Relaxed structures: P-3m1 PtS2(0001) on Pnma MoO3(100)

4 cells of PtS2(0001) on 3 of MoO3(100), with [11-20] along [010]; the film is strained by +3.7% and −5.0% in the plane and +1.7% along its normal. The learned potential PET-MAD placed the film on the substrate, for up to three pairs of terminations. DFT then relaxed up to 6 Å on each side of the interface, with the rest of the substrate held and the rest of the film rigid, and the same atoms of each slab alone.

The interface (18 Mo, 54 O, 20 Pt and 40 S atoms), relaxed in r2SCAN+rVV10:
132
Lattice="3.6869 0 0 0 11.7044 0 0 0 60.48" pbc="T T F"
O 0.919 0.112 7.375
O 0.919 4.014 7.375
O 0.919 7.915 7.375
Mo 0.919 0.282 9.031
Mo 0.919 4.184 9.031
Mo 0.919 8.085 9.031
O 0.918 2.015 9.248
O 0.918 5.917 9.248
O 0.918 9.818 9.248
O 2.762 3.886 9.572
O 2.762 7.787 9.572
O 2.762 11.689 9.572
O 0.917 0.001 11.409
O 0.917 3.903 11.409
O 0.917 7.804 11.409
O 2.76 1.88 11.709
O 2.76 5.781 11.709
O 2.76 9.682 11.709
Mo 2.764 3.609 11.937
Mo 2.764 7.511 11.937
Mo 2.764 11.412 11.937
O 2.765 3.767 13.602
O 2.765 7.669 13.602
O 2.765 11.57 13.602
O 0.922 1.817 14.197
O 0.922 5.718 14.197
O 0.922 9.62 14.197
Mo 0.922 1.651 15.863
Mo 0.922 5.553 15.863
Mo 0.922 9.454 15.863
O 0.922 3.819 16.085
O 0.922 7.721 16.085
O 0.922 11.622 16.085
O 2.765 1.95 16.393
O 2.765 5.852 16.393
O 2.765 9.753 16.393
O 0.922 1.951 18.213
O 0.922 5.852 18.213
O 0.922 9.754 18.213
O 2.765 0.082 18.521
O 2.765 3.984 18.521
O 2.765 7.885 18.521
Mo 2.765 2.25 18.744
Mo 2.765 6.152 18.744
Mo 2.765 10.053 18.744
O 2.765 2.085 20.41
O 2.765 5.986 20.41
O 2.765 9.888 20.41
O 0.922 0.134 21.005
O 0.922 4.035 21.005
O 0.922 7.937 21.005
Mo 0.926 0.303 22.664
Mo 0.923 4.206 22.665
Mo 0.918 8.099 22.668
O 0.924 2.032 22.887
O 0.921 5.936 22.895
O 0.921 9.829 22.891
O 2.766 3.917 23.189
O 2.761 7.81 23.212
O 2.769 11.702 23.192
O 0.923 3.904 25.028
O 0.929 11.693 24.991
O 0.915 7.793 25.05
O 2.767 1.876 25.241
O 2.764 5.765 25.385
O 2.767 9.678 25.392
Mo 2.767 3.596 25.547
Mo 2.776 11.424 25.524
Mo 2.753 7.506 25.586
O 2.771 3.666 27.215
O 2.734 7.67 27.247
O 2.794 11.698 27.171
S 0.695 2.144 29.931
S 2.536 5.123 29.95
S 0.698 8.02 30.022
S 2.532 10.895 30.024
Pt 2.536 1.236 31.201
Pt 0.694 4.169 31.176
Pt 2.538 7.088 31.254
Pt 0.693 10.01 31.286
S 2.537 3.253 32.405
S 0.693 0.346 32.462
S 0.695 6.144 32.462
S 2.536 9.086 32.518
S 0.695 2.439 35.205
S 2.538 5.365 35.205
S 0.695 8.291 35.205
S 2.538 11.218 35.205
Pt 2.538 1.514 36.45
Pt 0.695 4.44 36.45
Pt 2.538 7.366 36.45
Pt 0.695 10.292 36.45
S 0.695 0.587 37.694
S 2.539 3.513 37.694
S 0.695 6.439 37.694
S 2.539 9.366 37.694
S 0.695 2.439 40.386
S 2.538 5.365 40.386
S 0.695 8.291 40.386
S 2.538 11.218 40.386
Pt 2.538 1.514 41.631
Pt 0.695 4.44 41.631
Pt 2.538 7.366 41.631
Pt 0.695 10.292 41.631
S 0.695 0.587 42.875
S 2.539 3.513 42.875
S 0.695 6.439 42.875
S 2.539 9.366 42.875
S 0.695 2.439 45.566
S 2.538 5.365 45.566
S 0.695 8.291 45.566
S 2.538 11.218 45.566
Pt 2.538 1.514 46.811
Pt 0.695 4.44 46.811
Pt 2.538 7.366 46.811
Pt 0.695 10.292 46.811
S 0.695 0.587 48.056
S 2.539 3.513 48.056
S 0.695 6.439 48.056
S 2.539 9.366 48.056
S 0.701 2.637 50.709
S 2.545 5.564 50.709
S 0.701 8.49 50.709
S 2.545 11.416 50.709
Pt 2.545 1.721 51.944
Pt 0.701 4.647 51.944
Pt 2.545 7.573 51.944
Pt 0.701 10.499 51.944
S 0.701 0.805 53.197
S 2.545 3.731 53.197
S 0.701 6.657 53.197
S 2.545 9.583 53.197

The strained slab of P-3m1 PtS2(0001) alone (20 Pt and 40 S atoms), relaxed in r2SCAN+rVV10:
60
Lattice="3.6869 0 0 0 11.7044 0 0 0 38.4" pbc="T T F"
S 0.691 2.211 7.633
S 2.535 5.138 7.633
S 0.692 8.063 7.633
S 2.535 10.991 7.632
Pt 2.535 1.294 8.886
Pt 0.692 4.22 8.885
Pt 2.535 7.146 8.886
Pt 0.692 10.073 8.885
S 0.691 0.379 10.118
S 2.534 3.306 10.118
S 0.691 6.232 10.118
S 2.535 9.157 10.118
S 0.694 2.44 12.776
S 2.538 5.366 12.776
S 0.694 8.292 12.776
S 2.538 11.219 12.776
Pt 2.537 1.515 14.021
Pt 0.694 4.441 14.021
Pt 2.537 7.367 14.021
Pt 0.694 10.293 14.021
S 0.694 0.588 15.265
S 2.538 3.514 15.265
S 0.694 6.44 15.265
S 2.538 9.367 15.265
S 0.694 2.44 17.957
S 2.538 5.366 17.957
S 0.694 8.292 17.957
S 2.538 11.219 17.957
Pt 2.537 1.515 19.202
Pt 0.694 4.441 19.202
Pt 2.537 7.367 19.202
Pt 0.694 10.293 19.202
S 0.694 0.588 20.446
S 2.538 3.514 20.446
S 0.694 6.44 20.446
S 2.538 9.367 20.446
S 0.694 2.44 23.138
S 2.538 5.366 23.138
S 0.694 8.292 23.138
S 2.538 11.219 23.138
Pt 2.537 1.515 24.383
Pt 0.694 4.441 24.383
Pt 2.537 7.367 24.383
Pt 0.694 10.293 24.383
S 0.694 0.588 25.627
S 2.538 3.514 25.627
S 0.694 6.44 25.627
S 2.538 9.367 25.627
S 0.7 2.638 28.28
S 2.544 5.564 28.28
S 0.7 8.491 28.28
S 2.544 11.417 28.28
Pt 2.544 1.722 29.515
Pt 0.7 4.648 29.515
Pt 2.544 7.574 29.515
Pt 0.7 10.5 29.515
S 0.701 0.806 30.768
S 2.544 3.732 30.768
S 0.701 6.658 30.768
S 2.544 9.584 30.768
